Relaxed structures: F-43m BP(110) on F-43m BeSe(110)

4 cells of BP(110) on 3 of BeSe(110), with [1-10] along [1-1-2]; the film is strained by −1.4% and −1.4% in the plane and +0.5% along its normal. The learned potential PET-MAD placed the film on the substrate, for up to three pairs of terminations. DFT then relaxed up to 6 Å on each side of the interface, with the rest of the substrate held and the rest of the film rigid, and the same atoms of each slab alone.

The strained slab of F-43m BP(110) alone (56 B and 56 P atoms), relaxed in r2SCAN+rVV10:
112
Lattice="3.6455 5.1555 0 -7.291 5.1555 0 0 0 34.56" pbc="T T F"
P -0.433 3.822 6.649
P -4.079 6.399 6.649
P 1.391 6.399 6.649
P -2.256 8.976 6.649
B -2.118 3.079 7.142
B -5.764 5.657 7.141
B -0.294 5.657 7.142
B -3.941 8.235 7.141
P 0.394 1.303 8.426
B 0.402 3.23 8.413
P -3.251 3.881 8.426
P 2.217 3.88 8.426
B -3.243 5.808 8.413
B 2.226 5.807 8.412
P -1.428 6.458 8.426
B -1.42 8.386 8.413
P -0.504 3.871 10.028
P -4.149 6.449 10.028
P 1.32 6.448 10.027
P -2.326 9.026 10.028
B -2.332 3.23 10.051
B -5.977 5.808 10.051
B -0.508 5.808 10.051
B -4.154 8.386 10.051
P 0.404 1.296 11.65
B 0.397 3.233 11.646
P -3.242 3.873 11.65
P 2.226 3.873 11.65
B -3.248 5.811 11.646
B 2.22 5.811 11.646
P -1.419 6.451 11.65
B -1.426 8.389 11.646
B -2.337 3.231 13.257
P -0.507 3.871 13.256
B -5.982 5.809 13.257
B -0.514 5.809 13.257
P -4.153 6.449 13.256
P 1.315 6.449 13.256
B -4.159 8.387 13.257
P -2.33 9.027 13.256
P 0.404 1.293 14.865
B 0.397 3.231 14.866
P -3.241 3.871 14.865
P 2.227 3.871 14.865
B -3.248 5.809 14.866
B 2.22 5.809 14.866
P -1.419 6.449 14.865
B -1.425 8.387 14.866
B -2.337 3.231 16.475
P -0.507 3.871 16.474
B -5.982 5.809 16.475
B -0.514 5.809 16.475
P -4.153 6.449 16.474
P 1.315 6.449 16.474
B -4.159 8.387 16.475
P -2.33 9.027 16.474
P 0.404 1.293 18.083
B 0.397 3.231 18.084
P -3.241 3.871 18.083
P 2.227 3.871 18.083
B -3.248 5.809 18.084
B 2.22 5.809 18.084
P -1.419 6.449 18.083
B -1.425 8.387 18.084
B -2.337 3.231 19.693
P -0.507 3.871 19.692
B -5.982 5.809 19.693
B -0.514 5.809 19.693
P -4.153 6.449 19.692
P 1.315 6.449 19.692
B -4.159 8.387 19.693
P -2.33 9.027 19.692
P 0.404 1.293 21.301
B 0.397 3.231 21.302
P -3.241 3.871 21.301
P 2.227 3.871 21.301
B -3.248 5.809 21.302
B 2.22 5.809 21.302
P -1.419 6.449 21.301
B -1.425 8.387 21.302
B -2.337 3.231 22.911
P -0.507 3.871 22.91
B -5.982 5.809 22.911
B -0.514 5.809 22.911
P -4.153 6.449 22.91
P 1.315 6.449 22.91
B -4.159 8.387 22.911
P -2.33 9.027 22.91
P 0.408 1.294 24.523
B 0.4 3.232 24.506
P -3.238 3.872 24.523
P 2.23 3.871 24.523
B -3.245 5.81 24.506
B 2.223 5.81 24.506
P -1.415 6.449 24.523
B -1.423 8.388 24.506
P -0.521 3.887 26.125
P -4.167 6.465 26.125
P 1.302 6.465 26.125
P -2.344 9.042 26.125
B -2.336 3.236 26.151
B -5.981 5.814 26.151
B -0.513 5.814 26.151
B -4.158 8.392 26.151
B 0.603 3.09 27.413
B -3.043 5.668 27.413
B 2.425 5.668 27.413
B -1.22 8.246 27.413
P 0.461 1.259 27.899
P -3.184 3.836 27.899
P 2.284 3.836 27.899
P -1.362 6.414 27.899
